Relaxed structures: R-3m PdCoO2(01-12) on F-43m AlAs(110)

4 cells of PdCoO2(01-12) on 3 of AlAs(110), with [2-1-10] along [001]; the film is strained by +0.6% and −2.0% in the plane and +0.8% along its normal. The learned potential PET-MAD placed the film on the substrate, for up to three pairs of terminations. DFT then relaxed up to 6 Å on each side of the interface, with the rest of the substrate held and the rest of the film rigid, and the same atoms of each slab alone.

The interface (27 Al, 27 As, 20 Co, 40 O and 20 Pd atoms), relaxed in r2SCAN+rVV10:
134
Lattice="0 5.6672 0 -12.0219 0 0 0 0 43.2" pbc="T T F"
As -10.022 4.08 7.346
As -6.015 4.08 7.346
As -2.008 4.08 7.346
Al -8.018 5.238 8.025
Al -4.011 5.238 8.025
Al -0.003 5.238 8.025
Al -10.018 2.849 9.468
Al -6.01 2.849 9.468
Al -2.003 2.849 9.468
As -8.015 1.425 9.581
As -4.008 1.425 9.581
As -0.001 1.425 9.581
As -10.017 4.222 11.545
As -6.01 4.222 11.545
As -2.003 4.222 11.545
Al -12.02 5.653 11.584
Al -8.013 5.653 11.584
Al -4.006 5.653 11.584
As -8.015 1.417 13.567
As -4.007 1.417 13.567
As 0 1.417 13.567
Al -10.018 2.834 13.567
Al -6.011 2.834 13.567
Al -2.004 2.834 13.567
Al -8.015 0 15.571
Al -4.007 0 15.571
Al 0 0 15.571
As -10.018 4.25 15.571
As -6.011 4.25 15.571
As -2.004 4.25 15.571
As -8.015 1.417 17.574
As -4.007 1.417 17.574
As 0 1.417 17.574
Al -10.018 2.834 17.574
Al -6.011 2.834 17.574
Al -2.004 2.834 17.574
As -6.052 4.308 19.497
Al -3.978 5.595 19.509
Al -8.069 0.023 19.587
Al -11.982 0.057 19.639
As -10.023 4.227 19.645
As -1.943 4.266 19.554
Al -5.993 2.755 21.346
As -3.997 1.454 21.375
Al -2.026 2.843 21.54
As -7.999 1.404 21.629
As -11.991 1.514 21.675
Al -9.966 2.896 21.756
As -5.723 4.044 23.325
As -2.231 4.426 23.343
Al -4.17 0.165 23.392
Al -7.672 5.473 23.466
Al -0.176 0.009 23.589
As -9.966 4.384 23.776
O -7.181 0.302 25.133
O -0.947 0.309 25.227
O -7.196 3.042 25.275
O -0.97 3.001 25.268
Pd -5.137 0.308 25.704
Pd -5.259 3.086 25.731
Co -2.06 4.446 25.706
Co -2.073 1.684 25.835
Co -8.245 4.467 25.835
Co -8.165 1.69 25.914
Pd -11.146 3.053 25.906
Pd -11.115 0.283 25.961
O -3.216 0.231 26.297
O -3.251 3.09 26.289
O -9.249 0.256 26.47
O -9.266 3.07 26.493
O -1.629 1.67 27.63
O -1.618 4.503 27.633
O -7.623 1.662 27.684
O -7.615 4.508 27.652
Co -8.726 0.249 28.241
Co -2.729 0.244 28.168
Pd -11.755 1.683 28.209
Pd -5.714 1.675 28.177
Co -2.735 3.097 28.166
Pd -5.724 4.512 28.198
Co -8.725 3.091 28.252
Pd -11.764 4.501 28.255
O -3.83 1.672 28.746
O -9.85 1.674 28.782
O -9.846 4.504 28.784
O -3.83 4.507 28.751
O -8.214 0.255 30.046
O -2.209 0.256 30.008
O -2.209 3.089 30.005
O -8.213 3.09 30.051
Pd -6.322 0.253 30.581
Pd -0.311 0.253 30.581
Co -9.328 1.673 30.582
Co -3.317 1.673 30.582
Pd -6.322 3.087 30.581
Pd -0.311 3.087 30.581
Co -9.328 4.507 30.582
Co -3.317 4.507 30.582
O -10.436 0.256 31.135
O -4.425 0.256 31.135
O -10.436 3.09 31.135
O -4.425 3.09 31.135
O -8.812 1.673 32.396
O -2.801 1.673 32.396
O -8.812 4.506 32.396
O -2.801 4.506 32.396
Pd -6.915 1.673 32.932
Pd -0.904 1.673 32.932
Pd -6.915 4.506 32.932
Pd -0.904 4.506 32.932
Co -9.917 0.255 32.961
Co -3.906 0.255 32.961
Co -9.917 3.089 32.961
Co -3.906 3.089 32.961
O -11.025 1.672 33.495
O -5.014 1.672 33.495
O -11.025 4.506 33.495
O -5.014 4.506 33.495
O -9.431 0.254 34.805
O -3.42 0.254 34.805
O -9.431 3.088 34.805
O -3.42 3.088 34.805
Pd -7.479 0.255 35.256
Pd -1.468 0.255 35.256
Co -10.618 1.67 35.293
Co -4.607 1.67 35.293
Pd -7.479 3.089 35.256
Pd -1.468 3.089 35.256
Co -10.618 4.504 35.293
Co -4.607 4.504 35.293
O -11.631 0.253 35.868
O -5.62 0.253 35.868
O -11.631 3.087 35.868
O -5.62 3.087 35.868

The strained slab of R-3m PdCoO2(01-12) alone (20 Co, 40 O and 20 Pd atoms), relaxed in r2SCAN+rVV10:
80
Lattice="0 5.6672 0 -12.0219 0 0 0 0 24" pbc="T T F"
O -6.998 0.281 6.726
O -0.987 0.281 6.726
O -6.998 3.114 6.726
O -0.987 3.114 6.726
Pd -11.145 0.28 7.322
Pd -5.134 0.28 7.322
Co -8.021 1.697 7.291
Co -2.01 1.697 7.291
Pd -11.145 3.114 7.322
Pd -5.134 3.114 7.322
Co -8.021 4.531 7.291
Co -2.01 4.531 7.291
O -9.202 0.281 7.796
O -3.191 0.281 7.796
O -9.202 3.114 7.796
O -3.191 3.114 7.796
O -7.604 1.697 9.09
O -1.593 1.697 9.09
O -7.604 4.531 9.09
O -1.593 4.531 9.09
Co -8.716 0.28 9.622
Co -2.705 0.28 9.622
Pd -11.721 1.697 9.64
Pd -5.71 1.697 9.64
Co -8.716 3.114 9.622
Co -2.705 3.114 9.622
Pd -11.721 4.53 9.64
Pd -5.71 4.53 9.64
O -9.826 1.697 10.183
O -3.816 1.697 10.183
O -9.826 4.53 10.183
O -3.816 4.53 10.183
O -8.203 0.28 11.449
O -2.192 0.28 11.449
O -8.203 3.113 11.449
O -2.192 3.113 11.449
Pd -6.306 0.277 12.001
Pd -0.295 0.277 12.001
Co -9.311 1.697 12.003
Co -3.3 1.697 12.003
Pd -6.306 3.111 12.001
Pd -0.295 3.111 12.001
Co -9.311 4.53 12.003
Co -3.3 4.53 12.003
O -10.42 0.28 12.555
O -4.409 0.28 12.555
O -10.42 3.113 12.555
O -4.409 3.113 12.555
O -8.796 1.696 13.816
O -2.785 1.696 13.816
O -8.796 4.53 13.816
O -2.785 4.53 13.816
Co -9.901 0.279 14.382
Co -3.89 0.279 14.382
Pd -6.899 1.696 14.353
Pd -0.888 1.696 14.353
Co -9.901 3.112 14.382
Co -3.89 3.112 14.382
Pd -6.899 4.53 14.353
Pd -0.888 4.53 14.353
O -11.008 1.696 14.916
O -4.997 1.696 14.916
O -11.008 4.529 14.916
O -4.997 4.529 14.916
O -9.415 0.278 16.225
O -3.404 0.278 16.225
O -9.415 3.111 16.225
O -3.404 3.111 16.225
Pd -7.463 0.279 16.676
Pd -1.452 0.279 16.676
Co -10.602 1.694 16.714
Co -4.591 1.694 16.714
Pd -7.463 3.112 16.676
Pd -1.452 3.112 16.676
Co -10.602 4.527 16.714
Co -4.591 4.527 16.714
O -11.615 0.277 17.288
O -5.604 0.277 17.288
O -11.615 3.11 17.288
O -5.604 3.11 17.288
